Relaxed surfaces of SrAg2Au (I4/mmm)

Miller indices refer to the conventional cell with roughly a = 4.4 Å, c = 8.8 Å. A slab's termination, or an adsorbate's site, needn't be the most stable one. Unless it was free, the lattice is the bulk crystal's, which may come from another functional.

A (105) slab (28 Ag, 14 Au and 14 Sr atoms), relaxed in PBEsol with the first 22 atoms held:
56
Lattice="8.7236 0 0 -2.1809 11.7633 0 0 0 26.8522" pbc="T T F"
Ag 0 10.202 11.381
Ag 4.362 10.202 11.381
Sr 0 3.31 11.79
Sr 4.362 3.31 11.79
Ag 2.181 8.181 12.199
Ag 6.543 8.181 12.199
Au 2.181 1.288 12.608
Au 6.543 1.288 12.608
Ag 0 6.159 13.017
Ag 4.362 6.159 13.017
Sr 2.181 11.03 13.426
Sr 6.543 11.03 13.426
Ag 2.181 4.137 13.835
Ag 6.543 4.137 13.835
Au 0 9.008 14.244
Au 4.362 9.008 14.244
Ag 0 2.116 14.653
Ag 4.362 2.116 14.653
Sr 2.181 6.986 15.062
Sr 6.543 6.986 15.062
Ag 2.181 0.094 15.471
Ag 6.543 0.094 15.471
Au 0.002 1.254 7.973
Sr 0.009 10.933 8.083
Sr 4.361 10.927 8.102
Ag 4.36 2.139 8.404
Ag -0.005 3.846 8.809
Ag 2.804 4.336 9.024
Ag 5.906 4.339 9.025
Au 6.57 9.327 9.612
Au 2.16 9.378 9.643
Sr 0.012 7.055 9.654
Sr 4.351 7.17 9.742
Ag 2.048 1.816 9.831
Ag 6.677 1.825 9.828
Ag 4.367 0.283 10.475
Ag -0.003 0.167 10.586
Au 2.168 5.549 11.368
Au 6.558 5.556 11.362
Au -0.015 4.74 15.49
Au 4.375 4.747 15.485
Ag 6.546 10.129 16.266
Ag 2.176 10.013 16.377
Ag -0.134 8.471 17.025
Ag 4.494 8.48 17.021
Sr 2.192 3.126 17.11
Au 4.383 0.918 17.209
Au -0.028 0.969 17.24
Sr 6.531 3.241 17.198
Ag 0.637 5.957 17.827
Ag 3.739 5.961 17.828
Ag 6.548 6.45 18.043
Ag 2.183 8.157 18.448
Sr 0.001 11.132 18.75
Sr 4.352 11.127 18.769
Au 6.541 9.042 18.879

A (105) slab (14 Ag, 7 Au and 7 Sr atoms), relaxed in PBEsol with the first 10 atoms held:
28
Lattice="4.3618 0 0 -2.1809 11.7633 0 0 0 26.4432" pbc="T T F"
Ag 0 10.202 11.381
Sr 0 3.31 11.79
Ag 2.181 8.181 12.199
Au 2.181 1.288 12.608
Ag 0 6.159 13.017
Sr 2.181 11.03 13.426
Ag 2.181 4.137 13.835
Au 0 9.008 14.244
Ag 0 2.116 14.653
Sr 2.181 6.986 15.062
Ag 0 5.172 7.582
Ag 2.181 7.053 7.751
Sr 2.181 0.151 8.503
Au 0 2.516 8.777
Ag 2.181 4.324 8.983
Au 2.181 9.514 9.496
Sr 0 7.237 9.927
Ag 0 0.354 10.651
Au 2.181 5.53 11.428
Au 0 4.74 15.461
Ag 2.181 0.443 15.587
Ag 2.181 10.334 16.419
Ag 0 8.809 16.937
Sr 2.181 3.463 17.317
Au 0 1.2 17.35
Ag 0 6.216 17.723
Ag 2.181 7.933 18.269
Sr 0 11.297 18.726

A (103) slab (24 Ag, 12 Au and 12 Sr atoms), relaxed in PBEsol with the first 22 atoms held:
48
Lattice="8.1872 0 0 2.3238 8.4084 0 0 0 30.0324" pbc="T T F"
Ag 0.662 2.08 11.968
Ag 1.824 6.284 11.968
Au 3.594 1.269 12.577
Au 4.756 5.474 12.577
Ag 6.525 0.459 13.187
Ag 7.687 4.663 13.187
Sr 2.432 3.853 13.797
Sr 3.594 8.057 13.797
Ag 5.364 3.043 14.407
Ag 6.525 7.247 14.407
Au 8.295 2.233 15.016
Au 9.457 6.437 15.016
Ag 3.04 1.423 15.626
Ag 4.202 5.627 15.626
Sr 5.972 0.612 16.236
Sr 7.133 4.817 16.236
Ag 1.878 4.006 16.845
Ag 3.04 8.21 16.845
Au 4.81 3.196 17.455
Au 5.972 7.4 17.455
Ag 7.741 2.386 18.065
Ag 8.903 6.59 18.065
Ag 4.063 3.404 8.204
Ag 5.899 1.346 8.342
Ag 6.694 4.293 8.383
Sr 0.866 2.056 8.532
Sr 1.927 6.23 8.554
Au 4.654 5.579 9.73
Ag 3.541 1.226 9.758
Au 7.259 0.246 10.415
Au 8.457 4.457 10.44
Ag 2.85 3.723 10.777
Ag 3.988 7.975 10.76
Sr 7.024 7.073 11.039
Sr 5.867 2.93 11.129
Sr 3.699 5.739 18.903
Sr 2.541 1.597 18.994
Ag 5.577 0.695 19.272
Ag 6.715 4.947 19.255
Au 8.17 0.016 19.617
Au 9.295 4.212 19.592
Au 4.911 3.091 20.303
Ag 6.025 7.444 20.275
Sr 7.638 2.44 21.478
Sr 8.699 6.614 21.5
Ag 2.872 4.377 21.649
Ag 3.666 7.324 21.691
Ag 5.502 5.266 21.828

A (114) slab (14 Ag, 7 Au and 7 Sr atoms), relaxed in PBEsol with the first 10 atoms held:
28
Lattice="6.1685 0 0 3.0842 7.584 0 0 0 27.9603" pbc="T T F"
Au 3.084 0.058 12.186
Sr 6.168 0.058 12.186
Ag 1.542 2.596 13.083
Ag 4.626 2.596 13.083
Au 3.084 5.134 13.98
Sr 6.168 5.134 13.98
Ag 1.542 0.087 14.877
Ag 4.626 0.087 14.877
Sr 3.084 2.625 15.774
Au 6.168 2.625 15.774
Sr 6.167 4.53 8.147
Ag 6.163 1.164 8.623
Au 3.082 5.129 8.782
Ag 4.837 6.998 9.674
Ag 7.493 6.995 9.675
Sr 3.085 2.299 9.886
Au 6.169 2.812 10.723
Ag 4.489 4.885 11.387
Ag 7.855 4.882 11.387
Ag 4.482 5.386 16.573
Ag 7.848 5.383 16.573
Au 6.168 7.456 17.237
Sr 6.168 0.385 18.075
Ag 1.332 3.27 18.287
Ag 4.844 3.273 18.285
Au 3.087 5.139 19.179
Ag 3.09 1.519 19.338
Sr 6.17 5.738 19.813

A (211) slab (28 Ag, 14 Au and 14 Sr atoms), relaxed in PBEsol with the first 22 atoms held:
56
Lattice="5.3833 0 0 0.1643 16.3736 0 0 0 28.7327" pbc="T T F"
Ag 2.774 6.444 11.986
Ag 2.856 14.631 11.986
Au 1.849 3.521 12.462
Au 1.931 11.708 12.462
Ag 0.925 0.599 12.938
Ag 1.007 8.786 12.938
Sr 0.082 5.863 13.414
Sr 0.164 14.05 13.414
Ag 4.541 2.94 13.89
Ag 4.623 11.127 13.89
Au 3.616 0.018 14.366
Au 3.698 8.205 14.366
Ag 2.774 5.282 14.843
Ag 2.856 13.469 14.843
Sr 1.849 2.359 15.319
Sr 1.931 10.546 15.319
Ag 1.007 7.624 15.795
Ag 1.089 15.81 15.795
Au 0.082 4.701 16.271
Au 0.164 12.888 16.271
Ag 4.541 1.778 16.747
Ag 4.623 9.965 16.747
Sr 5.226 0.383 7.518
Ag 5.264 8.968 8.245
Ag 2.584 9.056 8.321
Ag 2.499 0.121 8.727
Au 4.104 11.393 8.668
Au 3.662 2.671 8.81
Sr 1.42 4.97 9.143
Ag 4.078 14.252 9.332
Sr 1.456 12.56 9.39
Ag 4.047 6.745 9.551
Ag 0.881 2.119 10.143
Au 1.148 7.802 10.324
Au 0.752 15.617 10.481
Ag 4.235 4.237 11.011
Sr 3.823 9.383 11.223
Ag 4.359 12.355 11.309
Sr 3.615 1.112 11.413
Sr 3.782 15.297 17.32
Ag 3.038 4.054 17.423
Sr 3.574 7.026 17.51
Ag 3.162 12.172 17.722
Au 1.261 0.792 18.252
Au 0.866 8.607 18.409
Ag 1.133 14.291 18.589
Ag 3.35 9.664 19.181
Sr 0.558 3.849 19.343
Ag 3.319 2.157 19.401
Sr 0.594 11.439 19.59
Au 3.734 13.738 19.923
Ag 4.898 16.288 20.006
Au 3.293 5.016 20.065
Ag 4.812 7.353 20.412
Ag 2.133 7.441 20.488
Sr 2.171 16.026 21.214
